Relaxed surfaces of Mg3SiTe (R-3m)

Miller indices refer to the conventional cell with roughly a = 4.5 Å, c = 43.4 Å. A slab's termination, or an adsorbate's site, needn't be the most stable one. Unless it was free, the lattice is the bulk crystal's, which may come from another functional.

A (0001) slab (6 Mg, 2 Si and 2 Te atoms), relaxed in r2SCAN+rVV10:
10
Lattice="4.5301 0 0 -2.2651 3.9232 0 0 0 25.3692" pbc="T T F"
Te 0 0 7.159
Mg 2.265 1.308 8.075
Mg 0 0 10.01
Si 2.265 1.308 10.856
Mg 0 2.615 11.782
Mg 2.265 1.308 13.587
Si 0 2.615 14.513
Mg 0 0 15.36
Mg 0 2.615 17.295
Te 0 0 18.21
